Relaxed structures from a DFT study of the etch step (*Si)SiF3 + HF(g) → *SiH + SiF4(g) (HF breaking the last Si-Si back bond) on Si(111), with one H on each top Si atom

They can include metastable forms and reference structures, such as a clean host or a free molecule. Learned potentials proposed many of the starting structures, and made any amorphous part.

A slab (F4H18Si55), relaxed in r2SCAN+rVV10 with the first 27 atoms held:
77
Lattice="11.531 0 0 -5.7655 9.9861 0 0 0 27.5" pbc="T T F"
H 1.922 1.11 6
H 5.765 1.11 6
H 9.609 1.11 6
H 0 4.438 6
H 3.844 4.438 6
H 7.687 4.438 6
H -1.922 7.767 6
H 1.922 7.767 6
H 5.766 7.767 6
Si 1.922 1.11 7.496
Si 5.765 1.11 7.496
Si 9.609 1.11 7.496
Si 0 4.438 7.496
Si 3.844 4.438 7.496
Si 7.687 4.438 7.496
Si -1.922 7.767 7.496
Si 1.922 7.767 7.496
Si 5.766 7.767 7.496
Si 0 0 8.28
Si 3.844 0 8.28
Si 7.687 0 8.28
Si -1.922 3.329 8.28
Si 1.922 3.329 8.28
Si 5.766 3.329 8.28
Si -3.844 6.657 8.28
Si 0 6.657 8.28
Si 3.844 6.657 8.28
Si -1.923 3.33 10.629
Si 1.922 3.329 10.63
Si 5.767 3.328 10.63
Si -3.841 6.657 10.63
Si -0.004 6.659 10.631
Si 3.843 6.657 10.63
Si -5.762 9.984 10.624
Si -1.919 9.983 10.63
Si 1.92 9.985 10.629
Si 0 2.215 11.405
Si 3.845 2.217 11.415
Si 7.689 2.218 11.416
Si -1.922 5.547 11.426
Si 1.918 5.549 11.415
Si 5.767 5.548 11.415
Si -3.841 8.876 11.415
Si 0.002 8.875 11.427
Si 3.847 8.878 11.406
Si 0 2.212 13.75
Si 3.845 2.201 13.769
Si 7.689 2.217 13.767
Si -1.922 5.55 13.782
Si 1.902 5.557 13.769
Si 5.78 5.556 13.768
Si -3.835 8.871 13.765
Si -0.001 8.873 13.783
Si 3.85 8.878 13.751
Si 1.915 1.104 14.53
Si 5.773 1.107 14.542
Si 9.613 1.106 14.524
Si -0.007 4.419 14.531
Si 3.84 4.439 14.485
Si 7.691 4.431 14.541
Si 1.936 7.778 14.533
Si 5.768 7.776 14.531
Si -1.921 7.766 14.555
H 1.91 1.113 16.024
H 5.773 1.117 16.036
H 9.621 1.103 16.019
H -0.005 4.362 16.021
H 7.677 4.427 16.035
H -1.947 7.78 16.046
H 1.987 7.796 16.024
H 5.761 7.779 16.024
Si 3.81 4.461 16.811
F 2.462 5.097 17.397
F 4.975 5.318 17.445
F 0.132 6.579 17.431
F 3.895 3.021 17.452
H 0.911 6.077 17.491

A slab (F4H18Si55), relaxed in r2SCAN+rVV10 with the first 27 atoms held:
77
Lattice="11.531 0 0 -5.7655 9.9861 0 0 0 27.5" pbc="T T F"
H 1.922 1.11 6
H 5.765 1.11 6
H 9.609 1.11 6
H 0 4.438 6
H 3.844 4.438 6
H 7.687 4.438 6
H -1.922 7.767 6
H 1.922 7.767 6
H 5.766 7.767 6
Si 1.922 1.11 7.496
Si 5.765 1.11 7.496
Si 9.609 1.11 7.496
Si 0 4.438 7.496
Si 3.844 4.438 7.496
Si 7.687 4.438 7.496
Si -1.922 7.767 7.496
Si 1.922 7.767 7.496
Si 5.766 7.767 7.496
Si 0 0 8.28
Si 3.844 0 8.28
Si 7.687 0 8.28
Si -1.922 3.329 8.28
Si 1.922 3.329 8.28
Si 5.766 3.329 8.28
Si -3.844 6.657 8.28
Si 0 6.657 8.28
Si 3.844 6.657 8.28
Si -0.001 -0.001 10.631
Si 7.688 -0.001 10.631
Si 1.923 3.327 10.63
Si 5.765 3.327 10.63
Si 9.609 3.326 10.624
Si -3.843 6.66 10.628
Si 0 6.66 10.628
Si 3.844 6.659 10.63
Si -1.922 9.985 10.63
Si 0 2.219 11.413
Si 3.845 2.215 11.421
Si 7.689 2.219 11.414
Si -1.921 5.545 11.404
Si 1.921 5.548 11.413
Si 5.768 5.548 11.413
Si -3.843 8.878 11.421
Si 0 8.877 11.421
Si 3.844 8.876 11.422
Si -0.001 2.217 13.761
Si 3.845 2.2 13.775
Si 7.69 2.217 13.762
Si -1.921 5.532 13.751
Si 1.912 5.553 13.764
Si 5.778 5.553 13.764
Si -3.85 8.884 13.776
Si 0.008 8.884 13.776
Si 3.845 8.877 13.776
Si 1.912 1.115 14.549
Si 5.778 1.115 14.549
Si 9.611 1.112 14.534
Si -0.001 4.432 14.532
Si 3.845 4.435 14.491
Si 7.692 4.432 14.532
Si -1.921 7.754 14.492
Si 1.925 7.767 14.542
Si 5.765 7.767 14.542
H 1.882 1.127 16.037
H 5.808 1.127 16.038
H 9.611 1.118 16.028
H -0.011 4.442 16.026
H 7.702 4.442 16.026
H -1.921 7.675 15.998
H 1.916 7.762 16.036
H 5.775 7.762 16.036
Si 3.845 4.437 16.809
H -1.922 9.04 16.967
F -1.919 9.894 17.335
F 2.571 3.713 17.401
F 5.117 3.71 17.401
F 3.848 5.907 17.392

A slab (F4H18Si55), relaxed in r2SCAN+rVV10 with the first 27 atoms held:
77
Lattice="11.531 0 0 -5.7655 9.9861 0 0 0 27.5" pbc="T T F"
H 1.922 1.11 6
H 5.765 1.11 6
H 9.609 1.11 6
H 0 4.438 6
H 3.844 4.438 6
H 7.687 4.438 6
H -1.922 7.767 6
H 1.922 7.767 6
H 5.766 7.767 6
Si 1.922 1.11 7.496
Si 5.765 1.11 7.496
Si 9.609 1.11 7.496
Si 0 4.438 7.496
Si 3.844 4.438 7.496
Si 7.687 4.438 7.496
Si -1.922 7.767 7.496
Si 1.922 7.767 7.496
Si 5.766 7.767 7.496
Si 0 0 8.28
Si 3.844 0 8.28
Si 7.687 0 8.28
Si -1.922 3.329 8.28
Si 1.922 3.329 8.28
Si 5.766 3.329 8.28
Si -3.844 6.657 8.28
Si 0 6.657 8.28
Si 3.844 6.657 8.28
Si 0.001 -0.001 10.63
Si -1.92 3.329 10.629
Si 1.921 3.329 10.631
Si 5.766 3.329 10.63
Si -3.839 6.659 10.63
Si -0.001 6.659 10.629
Si 3.846 6.658 10.63
Si -1.925 9.985 10.63
Si 1.919 9.983 10.625
Si 0.001 2.218 11.418
Si 3.844 2.218 11.416
Si 7.689 2.215 11.406
Si -1.918 5.547 11.421
Si 1.922 5.55 11.415
Si 5.772 5.549 11.417
Si -3.845 8.875 11.425
Si -0.003 8.878 11.415
Si 3.842 8.878 11.41
Si 0.002 2.217 13.769
Si 3.843 2.202 13.77
Si 7.691 2.212 13.752
Si -1.916 5.551 13.773
Si 1.91 5.561 13.768
Si 5.79 5.558 13.772
Si -3.844 8.872 13.779
Si -0.01 8.874 13.765
Si 3.84 8.877 13.757
Si 1.917 1.104 14.542
Si 5.774 1.107 14.53
Si 9.609 1.107 14.527
Si 0.003 4.433 14.538
Si 3.85 4.441 14.485
Si 7.704 4.421 14.527
Si 1.918 7.781 14.533
Si 5.756 7.776 14.54
Si -1.923 7.765 14.55
H 1.916 1.104 16.035
H 5.774 1.119 16.026
H 9.601 1.106 16.021
H 0.018 4.434 16.033
H 7.727 4.372 16.016
H -1.91 7.769 16.042
H 1.912 7.794 16.025
H 5.72 7.783 16.031
Si 3.866 4.494 16.807
F 5.349 4.579 17.405
F 3.122 5.756 17.399
F 3.222 3.219 17.478
H 6.713 5.79 17.624
F 7.379 6.437 17.6
